Relaxed structures from a DFT study of As on Ga's site at the Ga core of the Frank partial of vacancy type in GaAs (F-43m)

They can include metastable forms and reference structures, such as a clean host or a free molecule. Learned potentials proposed many of the starting structures, and made any amorphous part.

The defect in the dipole's cell (As309Ga307, charge -1, net moment 1 μB), relaxed in r2SCAN:
616
Lattice="21.3215 -21.2769 -1.8854 20.0624 21.2769 1.9412 0 0 16.0337" pbc="T T T"
As 23.979 -11.858 0.048
Ga 26.299 -11.008 0.026
As 26.309 -8.544 0.028
Ga 21.707 -7.741 0.048
Ga 28.554 -7.527 0.006
Ga 7.862 -6.639 0.044
As 21.719 -5.296 0.046
As 28.489 -5.092 0.019
Ga 24.021 -4.512 0.036
As 7.911 -4.169 0.031
Ga 10.274 -3.615 -0.034
Ga 3.352 -2.955 0.031
As 24.176 -2.084 0.031
Ga 26.502 -1.246 0.026
As 3.497 -0.469 0.043
As 19.11 -18.338 0.095
Ga 21.495 -17.573 0.095
As 21.588 -15.109 0.073
Ga 23.946 -14.323 0.059
Ga 16.949 -14.094 0.078
As 17.004 -11.629 0.07
Ga 19.35 -10.94 0.063
Ga 12.427 -10.399 0.08
As 19.384 -8.491 0.059
As 12.443 -7.945 0.089
As 33.089 -7.499 0.055
Ga 14.812 -7.386 0.057
Ga 35.275 -6.272 0.056
As 14.844 -4.955 0.057
Ga 17.191 -4.326 0.06
Ga 30.651 -3.96 0.069
As 35.285 -3.739 0.055
Ga 37.64 -2.85 0.059
As 17.244 -1.908 0.079
Ga 19.563 -1.176 0.053
Ga 12.696 -0.593 0.088
As 37.719 -0.352 0.052
Ga 14.954 2.114 0.21
As 12.598 1.738 0.863
Ga 9.474 7.573 1.785
As 7.36 6.189 1.937
As 14.096 7.648 1.923
As 9.533 10.028 1.873
As 16.31 11.021 1.95
Ga 11.701 11.304 1.927
Ga 27.46 -14.279 2.032
As 27.475 -11.777 2.037
Ga 29.686 -10.608 2.006
As 29.755 -8.144 2.025
Ga 25.15 -7.755 2.037
As 25.141 -5.311 2.043
As 4.503 -3.834 2.033
Ga 6.891 -3.163 2.033
As 20.688 -2.015 2.044
Ga 23.004 -1.258 2.02
As 7.171 -0.649 2.021
As 34.101 -0.314 2.049
Ga 4.812 0.321 2.021
As 22.993 1.173 2.037
Ga 25.31 1.938 2.044
As 4.968 2.823 2.01
As 32.168 3.489 2.035
Ga 7.375 3.613 2.016
Ga 34.55 4.04 2.031
As 25.308 4.348 2.02
As 18.539 4.521 2.037
Ga 27.657 4.905 2.017
Ga 20.829 5.3 2.019
As 34.656 6.526 2.017
As 27.727 7.346 2.004
As 20.847 7.74 1.989
Ga 30.099 7.873 2.02
Ga 23.162 8.475 1.993
Ga 16.34 8.58 1.961
As 30.12 10.328 2.005
As 23.188 10.92 1.981
Ga 25.527 11.6 1.99
Ga 18.614 11.864 1.964
As 25.561 14.05 1.979
As 18.638 14.32 1.956
Ga 20.976 15.104 1.967
As 21.045 17.564 1.96
As 22.681 -18.404 2.104
Ga 17.937 -17.49 2.098
As 25.12 -15.141 2.066
As 18.062 -15.01 2.082
Ga 20.423 -14.273 2.078
As 20.479 -11.811 2.066
As 13.543 -11.337 2.072
Ga 22.816 -11.038 2.054
Ga 15.895 -10.715 2.074
As 22.841 -8.583 2.05
As 15.919 -8.265 2.072
As 8.954 -7.565 2.057
Ga 18.267 -7.62 2.063
Ga 11.304 -6.962 2.063
Ga 31.904 -6.809 2.055
As 18.292 -5.185 2.064
As 11.318 -4.479 2.067
Ga 20.608 -4.45 2.05
Ga 27.389 -4.355 2.072
As 31.916 -4.301 2.092
Ga 13.727 -4.113 2.062
Ga 34.071 -2.947 2.057
As 27.648 -1.948 2.12
As 13.696 -1.718 2.066
Ga 16.074 -1.077 2.066
Ga 38.955 0.457 2.055
Ga 31.934 0.998 2.087
As 16.255 1.314 2.084
Ga 18.524 2.091 2.05
Ga 13.996 5.256 2.123
As 11.57 4.744 2.533
As 12.743 1.498 3.38
As 10.85 6.881 3.66
Ga 29.508 -1.7 3.878
Ga 12.906 8.263 3.911
As 12.905 10.69 3.937
As 15.154 14.244 3.947
Ga 26.276 -11.03 4.044
As 26.283 -8.574 4.044
As 12.442 -7.938 4.044
Ga 28.518 -7.577 4.032
As 28.514 -5.187 4.044
Ga 23.997 -4.536 4.05
Ga 3.353 -2.958 4.03
As 17.228 -1.908 4.05
Ga 19.54 -1.168 4.03
As 3.502 -0.474 4.001
Ga 1.164 0.399 3.997
As 30.539 0.482 4.043
Ga 21.859 2.015 4.036
Ga 15.041 2.108 4.02
As 8.553 2.617 4.044
As 35.619 3.045 4.039
Ga 3.749 3.658 3.995
As 28.731 4.094 4.048
As 21.915 4.45 4.028
Ga 24.225 5.187 4.036
Ga 17.434 5.343 4.041
As 31.205 6.932 4.024
Ga 33.569 7.479 4.024
As 24.271 7.618 3.998
As 17.441 7.776 3.985
Ga 26.613 8.264 3.988
Ga 19.737 8.583 3.995
As 26.641 10.702 3.987
As 19.749 11.032 3.975
Ga 29.012 11.252 4.005
Ga 15.136 11.765 3.955
Ga 22.075 11.795 3.982
As 22.119 14.252 3.973
Ga 24.472 14.968 3.984
Ga 17.469 15.128 3.959
As 17.506 17.598 3.951
Ga 19.872 18.4 3.96
As 19.972 20.878 3.951
As 19.107 -18.343 4.106
Ga 21.493 -17.58 4.109
As 21.581 -15.117 4.085
Ga 23.937 -14.336 4.074
Ga 16.938 -14.109 4.084
As 23.962 -11.872 4.061
As 16.996 -11.644 4.074
Ga 19.342 -10.951 4.071
Ga 12.43 -10.393 4.061
As 19.374 -8.502 4.066
Ga 21.697 -7.755 4.056
As 33.086 -7.482 4.056
Ga 14.807 -7.371 4.081
Ga 7.854 -6.633 4.059
Ga 35.282 -6.27 4.062
As 21.699 -5.314 4.056
As 14.83 -4.934 4.088
Ga 17.181 -4.326 4.067
As 7.895 -4.16 4.062
Ga 30.555 -3.845 4.071
As 35.292 -3.742 4.061
Ga 37.644 -2.853 4.069
As 24.033 -2.108 4.064
Ga 26.308 -1.289 4.05
Ga 12.701 -0.786 4.127
As 37.72 -0.355 4.06
Ga 8.244 0.115 4.146
Ga 35.369 0.509 4.051
As 26.381 1.109 4.055
As 19.556 1.263 4.08
As 15.172 4.5 4.084
Ga 31.117 4.469 4.053
Ga 10.263 -3.64 4.173
Ga 11.028 3.092 4.247
As 10.346 -1.22 4.812
Ga 28.6 1.796 4.8
Ga 9.559 7.335 5.782
As 9.598 9.882 5.825
As 7.348 6.152 5.898
As 14 7.514 5.945
Ga 11.693 11.302 5.931
Ga 27.494 -14.305 6.046
As 27.49 -11.8 6.034
Ga 29.721 -10.666 5.956
As 29.781 -8.194 6.001
Ga 25.148 -7.749 6.048
Ga 31.897 -6.778 6.044
As 25.153 -5.303 6.046
Ga 27.416 -4.356 6.04
As 4.468 -3.85 6.043
As 27.738 -1.936 6.029
Ga 22.89 -1.258 6.035
Ga 4.664 0.342 6.03
As 22.928 1.17 6.04
Ga 25.216 1.905 6.032
As 4.951 2.825 5.999
As 32.146 3.39 6.039
Ga 7.375 3.605 6.015
Ga 34.516 4.012 6.041
As 25.333 4.336 6.024
Ga 27.666 5.044 6.027
Ga 20.812 5.289 6.035
As 34.643 6.503 6.029
As 27.708 7.445 6.014
As 20.859 7.733 5.995
Ga 30.102 7.876 6.021
Ga 16.254 8.51 5.981
Ga 23.17 8.479 6
As 30.127 10.332 6.01
As 23.188 10.921 5.989
As 16.287 10.974 5.965
Ga 25.532 11.581 5.997
Ga 18.594 11.841 5.977
As 25.56 14.036 5.99
As 18.629 14.304 5.967
Ga 20.97 15.095 5.974
As 21.043 17.558 5.965
As 22.692 -18.404 6.115
Ga 17.93 -17.491 6.105
As 25.137 -15.144 6.074
As 18.057 -15.01 6.091
Ga 20.417 -14.275 6.086
As 20.475 -11.812 6.075
As 13.529 -11.321 6.078
Ga 22.811 -11.037 6.065
Ga 15.89 -10.733 6.078
As 22.839 -8.581 6.06
As 15.915 -8.289 6.074
As 8.968 -7.57 6.06
Ga 18.259 -7.631 6.07
Ga 11.353 -7.09 6.075
As 18.275 -5.198 6.07
As 11.404 -4.662 6.081
Ga 20.586 -4.462 6.057
As 31.896 -4.27 6.059
Ga 13.739 -4.01 6.095
Ga 6.833 -3.164 6.064
Ga 34.074 -2.959 6.063
As 20.595 -2.028 6.054
As 13.846 -1.566 6.134
Ga 16.194 -1.035 6.074
As 6.921 -0.634 6.083
As 34.128 -0.345 6.057
Ga 38.963 0.451 6.066
Ga 31.914 0.836 6.06
As 16.054 1.367 6.127
Ga 18.387 2.106 6.071
As 18.51 4.533 6.064
Ga 13.902 5.067 6.074
As 12.106 3.43 6.383
As 10.378 -1.185 7.339
Ga 28.592 1.793 7.279
As 10.703 6.867 7.84
Ga 12.834 8.198 7.938
As 12.877 10.659 7.943
Ga 26.289 -11.032 8.041
As 26.293 -8.578 8.043
Ga 28.544 -7.61 8.017
As 28.529 -5.211 8.018
Ga 23.989 -4.537 8.04
As 7.912 -4.169 8.048
Ga 10.275 -3.615 7.983
Ga 3.353 -2.955 8.048
As 24.017 -2.108 8.008
Ga 26.293 -1.294 7.995
Ga 8.332 0.212 7.961
Ga 1.163 0.4 8.037
As 26.37 1.107 8.011
As 19.56 1.259 8.046
Ga 21.86 2.016 8.047
As 8.584 2.826 8.043
As 35.614 3.04 8.045
Ga 3.768 3.657 8.004
As 28.725 4.097 8.013
As 21.921 4.451 8.036
Ga 31.114 4.457 8.026
Ga 24.227 5.191 8.011
As 31.203 6.924 8.022
Ga 33.561 7.488 8.025
As 24.268 7.621 8.011
As 17.452 7.775 7.981
Ga 26.609 8.266 8.033
Ga 19.746 8.579 7.991
As 26.637 10.702 8.013
As 19.752 11.028 7.982
Ga 29.006 11.251 8.008
Ga 15.113 11.753 7.96
Ga 22.075 11.79 7.991
As 15.145 14.239 7.958
As 22.111 14.245 7.982
Ga 24.46 14.956 7.989
Ga 17.464 15.125 7.968
As 17.508 17.597 7.962
Ga 19.879 18.402 7.968
As 19.998 20.88 7.959
As 19.108 -18.341 8.109
Ga 21.492 -17.577 8.11
As 21.584 -15.114 8.088
Ga 23.94 -14.332 8.075
Ga 16.941 -14.102 8.095
As 23.97 -11.87 8.063
As 16.996 -11.637 8.086
Ga 19.342 -10.949 8.079
Ga 12.425 -10.401 8.093
As 19.372 -8.501 8.075
As 12.44 -7.946 8.104
Ga 21.693 -7.755 8.063
Ga 14.808 -7.389 8.073
As 33.066 -7.448 8.062
Ga 7.862 -6.639 8.06
Ga 35.273 -6.264 8.073
As 21.692 -5.314 8.058
As 14.838 -4.959 8.074
Ga 17.183 -4.329 8.078
Ga 30.557 -3.844 8.051
As 35.283 -3.739 8.077
Ga 37.638 -2.854 8.078
As 17.217 -1.911 8.099
Ga 19.523 -1.171 8.076
Ga 12.7 -0.594 8.107
As 3.498 -0.47 8.059
As 37.713 -0.356 8.07
As 30.52 0.481 8.065
Ga 35.357 0.506 8.07
As 15.117 4.511 8.115
Ga 17.392 5.344 8.076
Ga 29.487 -1.703 8.169
Ga 14.957 2.109 8.229
Ga 10.729 4.361 8.156
As 12.6 1.737 8.883
Ga 9.475 7.573 9.804
As 27.62 -1.965 9.92
As 14.1 7.643 9.937
As 9.535 10.03 9.893
Ga 11.687 11.34 9.935
Ga 29.689 -10.613 10.031
As 29.764 -8.153 10.044
Ga 25.147 -7.76 10.047
As 25.138 -5.317 10.037
Ga 27.392 -4.377 9.991
Ga 22.954 -1.25 10.031
As 7.172 -0.65 10.038
Ga 4.813 0.321 10.037
As 22.986 1.179 10.047
Ga 25.304 1.945 10.023
As 4.968 2.823 10.027
As 32.15 3.456 10.048
Ga 7.375 3.613 10.033
Ga 34.532 4.026 10.045
As 25.301 4.355 10.03
Ga 27.649 4.916 10.038
Ga 20.83 5.3 10.041
As 7.36 6.189 9.954
As 34.647 6.515 10.031
As 27.724 7.353 10.022
As 20.848 7.74 10.01
Ga 30.098 7.873 10.018
Ga 23.163 8.476 10.014
Ga 16.342 8.579 9.979
As 30.119 10.328 10.013
As 23.188 10.921 10.001
As 16.311 11.021 9.968
Ga 25.528 11.599 10.008
Ga 18.615 11.863 9.982
As 25.561 14.049 9.996
As 18.639 14.32 9.975
Ga 20.978 15.103 9.985
As 21.046 17.564 9.979
As 22.68 -18.404 10.12
Ga 17.941 -17.486 10.111
As 25.119 -15.142 10.082
As 18.066 -15.006 10.098
Ga 20.425 -14.272 10.093
Ga 27.46 -14.281 10.05
As 20.48 -11.81 10.082
As 27.475 -11.78 10.054
As 13.547 -11.326 10.087
Ga 22.815 -11.04 10.07
Ga 15.899 -10.709 10.089
As 22.838 -8.585 10.064
As 15.919 -8.261 10.088
As 8.955 -7.566 10.072
Ga 18.267 -7.619 10.08
Ga 11.304 -6.962 10.08
Ga 31.888 -6.758 10.071
As 18.287 -5.185 10.082
As 11.319 -4.479 10.085
Ga 20.601 -4.452 10.066
As 31.869 -4.248 10.08
Ga 13.728 -4.114 10.081
As 4.504 -3.835 10.05
Ga 6.892 -3.164 10.051
Ga 34.046 -2.943 10.072
As 20.653 -2.016 10.062
As 13.697 -1.719 10.09
Ga 16.075 -1.079 10.098
As 34.074 -0.312 10.069
Ga 38.953 0.454 10.071
Ga 31.864 0.956 10.075
As 16.256 1.312 10.107
Ga 18.523 2.09 10.075
As 18.54 4.521 10.059
Ga 13.998 5.252 10.139
As 11.571 4.744 10.549
As 12.744 1.498 11.399
As 10.851 6.881 11.678
Ga 26.373 -1.253 11.948
Ga 12.904 8.267 11.916
As 12.901 10.696 11.933
Ga 28.523 -7.537 12.031
As 33.091 -7.5 12.046
As 28.512 -5.138 12.012
Ga 24.012 -4.522 12.042
Ga 3.352 -2.958 12.046
As 24.085 -2.092 12.015
As 3.502 -0.473 12.017
Ga 1.164 0.399 12.013
As 26.399 1.134 12.031
Ga 15.042 2.108 12.042
Ga 3.748 3.657 12.012
Ga 31.127 4.514 12.038
As 31.208 6.964 12.028
Ga 33.577 7.492 12.034
As 24.274 7.613 12.018
As 17.442 7.776 12.003
Ga 26.615 8.264 12.009
Ga 19.738 8.583 12.015
As 26.642 10.702 12.006
As 19.75 11.032 11.994
Ga 29.013 11.251 12.017
Ga 15.134 11.768 11.97
Ga 22.076 11.794 12.002
As 15.151 14.246 11.963
As 22.12 14.252 11.992
Ga 24.473 14.968 12.001
Ga 17.467 15.128 11.976
As 17.504 17.598 11.97
Ga 19.87 18.4 11.977
As 19.972 20.877 11.967
As 19.11 -18.34 12.121
Ga 21.495 -17.578 12.124
As 21.584 -15.113 12.101
Ga 23.94 -14.332 12.09
Ga 16.964 -14.079 12.1
As 23.966 -11.867 12.077
As 17.012 -11.62 12.091
Ga 26.28 -11.02 12.058
Ga 19.356 -10.935 12.087
Ga 12.434 -10.388 12.077
As 26.292 -8.56 12.056
As 19.385 -8.489 12.082
As 12.445 -7.933 12.061
Ga 21.708 -7.744 12.07
Ga 14.81 -7.367 12.1
Ga 7.855 -6.636 12.077
Ga 35.275 -6.267 12.078
As 21.712 -5.302 12.067
As 14.835 -4.93 12.108
Ga 17.187 -4.324 12.09
As 7.896 -4.162 12.08
Ga 30.557 -3.796 12.086
As 35.279 -3.736 12.074
Ga 37.633 -2.85 12.084
As 17.243 -1.906 12.082
Ga 19.56 -1.169 12.072
Ga 12.701 -0.786 12.148
As 37.716 -0.352 12.073
As 30.582 0.515 12.129
Ga 35.365 0.515 12.069
As 19.564 1.262 12.103
Ga 21.868 2.01 12.057
As 8.552 2.617 12.061
As 35.625 3.055 12.051
As 28.745 4.111 12.065
As 21.92 4.447 12.051
As 15.172 4.5 12.102
Ga 24.23 5.18 12.057
Ga 17.434 5.343 12.06
Ga 10.264 -3.64 12.191
Ga 8.244 0.115 12.163
Ga 11.027 3.091 12.263
As 10.346 -1.221 12.83
Ga 28.621 1.803 12.78
Ga 29.907 -1.664 12.954
Ga 9.559 7.335 13.804
As 27.577 -1.956 13.944
As 7.348 6.153 13.917
As 9.595 9.882 13.851
Ga 11.697 11.291 13.932
Ga 29.709 -10.652 13.977
As 29.758 -8.178 14.019
Ga 27.385 -4.368 14.004
Ga 4.664 0.343 14.047
Ga 32.013 1.091 14.047
Ga 25.239 1.888 14.038
As 4.951 2.825 14.016
Ga 7.374 3.606 14.033
As 32.205 3.564 14.047
As 25.351 4.324 14.043
As 34.674 6.553 14.044
As 27.713 7.442 14.036
As 13.997 7.519 13.953
As 20.86 7.731 14.014
Ga 30.104 7.889 14.035
Ga 16.252 8.513 13.996
Ga 23.173 8.474 14.02
As 30.129 10.341 14.026
As 23.189 10.918 14.007
As 16.285 10.976 13.98
Ga 25.533 11.581 14.015
Ga 18.593 11.842 13.993
As 25.56 14.036 14.008
As 18.628 14.305 13.983
Ga 20.969 15.096 13.991
As 21.043 17.559 13.981
As 22.692 -18.402 14.133
Ga 17.94 -17.483 14.123
As 25.137 -15.141 14.091
As 18.065 -15.002 14.108
Ga 20.423 -14.269 14.104
Ga 27.493 -14.301 14.064
As 20.48 -11.806 14.093
As 27.487 -11.794 14.051
As 13.538 -11.305 14.097
Ga 22.814 -11.034 14.082
Ga 15.9 -10.72 14.096
As 22.84 -8.579 14.076
As 15.925 -8.277 14.092
Ga 25.147 -7.752 14.06
As 8.969 -7.572 14.079
Ga 18.271 -7.62 14.089
Ga 11.354 -7.089 14.094
Ga 31.92 -6.882 14.062
As 25.135 -5.309 14.056
As 18.294 -5.187 14.089
As 11.406 -4.662 14.099
Ga 20.609 -4.453 14.075
As 31.934 -4.422 14.054
Ga 13.741 -4.009 14.114
As 4.467 -3.85 14.059
Ga 6.833 -3.165 14.081
Ga 34.041 -2.979 14.084
As 20.681 -2.022 14.077
Ga 23.01 -1.271 14.061
Ga 16.2 -1.035 14.099
As 6.921 -0.634 14.099
As 34.119 -0.313 14.069
Ga 38.964 0.454 14.078
As 22.952 1.16 14.057
As 16.058 1.368 14.146
Ga 18.393 2.106 14.091
Ga 34.581 4.077 14.053
As 18.511 4.532 14.083
Ga 27.682 5.039 14.052
Ga 13.9 5.072 14.087
Ga 20.814 5.287 14.055
As 13.85 -1.565 14.154
As 12.106 3.432 14.397
As 30.679 -1.648 15.305
Ga 28.584 1.785 15.255
As 10.376 -1.185 15.356
As 10.706 6.863 15.858
Ga 8.331 0.212 15.978
Ga 3.768 3.659 16.022
As 28.76 4.082 16.033
Ga 24.235 5.177 16.029
As 31.21 6.965 16.048
Ga 33.576 7.507 16.047
As 24.273 7.612 16.029
As 17.449 7.777 15.997
Ga 12.835 8.195 15.951
Ga 19.744 8.581 16.007
As 12.878 10.654 15.952
As 26.638 10.7 16.031
As 19.75 11.029 15.998
Ga 29.008 11.249 16.03
Ga 15.111 11.752 15.975
Ga 22.074 11.79 16.007
As 15.144 14.239 15.971
As 22.111 14.245 15.998
Ga 24.459 14.957 16.005
Ga 17.462 15.127 15.983
As 17.505 17.6 15.975
Ga 19.877 18.403 15.984
As 19.998 20.882 15.975
Ga 1.162 0.401 16.053
Ga 35.369 0.516 16.068
As 30.642 0.596 16.063
As 26.391 1.136 16.052
As 19.573 1.256 16.061
Ga 21.876 2.008 16.064
As 8.584 2.825 16.06
As 35.625 3.055 16.06
As 21.927 4.445 16.052
As 15.113 4.517 16.13
Ga 31.136 4.515 16.055
Ga 17.389 5.346 16.091
Ga 26.612 8.265 16.053
Ga 10.73 4.358 16.174
